Relaxed structures: Hg0.5Zn0.5S/Ge on Ge(110)

Each layer is strained to the substrate's lattice, and an alloy is one quasirandom cell.

A superlattice of the two layers (Ge64Hg16S32Zn16), relaxed in r2SCAN:
128
Lattice="7.9903 0 0 0 11.3 0 0 0 31.842" pbc="T T T"
Hg 7.972 5.702 0.744
Hg 7.909 0.096 0.789
Hg 4.008 5.768 0.826
S 2.091 9.765 0.916
S 2.003 4.021 0.986
S 5.991 3.991 0.987
Zn 4.024 11.131 0.955
S 5.887 9.647 1.059
Hg 2.051 2.454 3.018
S 7.851 6.968 3.018
S 4.008 0.848 3.067
Hg 5.965 2.49 3.07
Hg 2.034 8.247 3.061
Zn 5.964 8.289 3.076
S 0.003 0.983 3.209
S 4.147 6.843 3.183
S 2.128 4.147 4.943
Hg 7.926 5.425 5.037
S 5.989 9.65 5.004
S 5.827 3.994 5.138
Zn 4.023 5.487 5.063
S 1.998 9.78 5.128
Zn 4.03 10.961 5.075
Zn 7.951 10.96 5.09
S 7.853 1.159 6.871
Hg 2.05 2.473 6.883
Zn 5.95 2.503 6.931
S 3.99 6.984 6.858
Zn 2.027 8.301 6.918
Zn 5.959 8.294 6.919
S 4.139 1.018 6.987
S 7.989 7.124 6.97
S 5.963 3.867 8.809
S 2.115 9.657 8.805
S 1.981 3.99 8.934
Hg 3.997 5.531 8.949
Hg 7.927 5.488 8.917
S 5.844 9.504 8.937
Zn 4.028 10.962 8.904
Hg 7.922 10.986 8.963
S 4.01 0.839 10.929
Hg 5.938 2.53 10.94
Hg 2.078 2.474 10.966
S 7.859 7 10.966
Hg 2.046 8.315 10.957
Zn 5.962 8.317 10.951
S 7.988 1.018 11.132
S 4.148 6.868 11.115
S 2.146 4.161 12.856
S 5.992 9.647 12.891
Zn 4.026 10.963 12.948
S 5.84 4.011 13.011
Hg 7.957 5.399 12.951
Zn 4.026 5.483 12.981
Zn 7.953 10.97 13.012
S 1.994 9.769 13.059
S 4.093 1.174 14.799
S 7.875 1.209 14.82
Zn 5.962 2.652 14.917
S 3.994 6.992 14.851
Zn 5.966 8.424 14.892
S 7.986 7.088 14.965
Zn 2.02 8.41 14.958
Hg 2.014 2.819 15.115
Ge 5.992 4.293 16.716
Ge 5.979 9.935 16.771
Ge 1.997 9.982 16.769
Ge 4.009 0.068 16.863
Ge 7.961 0.062 16.856
Ge 1.984 4.495 16.946
Ge 4.049 5.788 16.873
Ge 7.921 5.806 16.907
Ge 7.975 1.639 18.764
Ge 4.002 1.651 18.768
Ge 5.993 3.077 18.833
Ge 4.001 7.307 18.811
Ge 7.974 7.306 18.846
Ge 1.992 8.712 18.842
Ge 1.99 3.047 18.893
Ge 5.988 8.721 18.873
Ge 0.004 0.232 20.78
Ge 3.99 0.238 20.787
Ge 5.992 4.457 20.845
Ge 0.002 5.863 20.822
Ge 3.991 5.862 20.794
Ge 1.999 10.114 20.837
Ge 1.997 4.448 20.885
Ge 5.99 10.133 20.853
Ge 0.005 1.641 22.784
Ge 3.998 1.634 22.807
Ge 5.994 3.046 22.838
Ge 0.004 7.303 22.798
Ge 3.999 7.295 22.781
Ge 2.005 8.711 22.833
Ge 5.994 8.712 22.842
Ge 2.004 3.046 22.875
Ge 0.005 0.229 24.776
Ge 4.006 0.23 24.814
Ge 6.001 4.471 24.83
Ge 0.005 5.885 24.782
Ge 4.005 5.883 24.772
Ge 2.005 10.121 24.832
Ge 2.004 4.479 24.853
Ge 6.002 10.114 24.852
Ge 0.007 1.655 26.755
Ge 4.006 1.662 26.8
Ge 6.005 3.069 26.841
Ge 0.01 7.28 26.778
Ge 4.006 7.3 26.755
Ge 2.003 8.7 26.827
Ge 2.004 3.065 26.852
Ge 6.007 8.7 26.859
Ge 0.008 0.244 28.732
Ge 4.002 5.882 28.726
Ge 4.004 0.28 28.807
Ge 0.011 5.877 28.769
Ge 2.019 10.164 28.797
Ge 5.989 10.163 28.843
Ge 2.018 4.466 28.873
Ge 5.99 4.477 28.861
Ge 0.009 1.645 30.7
Ge 0.016 7.32 30.717
Ge 3.999 7.271 30.699
Ge 2.028 8.676 30.743
Ge 2.074 2.926 30.81
Ge 5.942 2.931 30.792
Ge 5.981 8.659 30.796
Ge 4.015 1.436 30.956
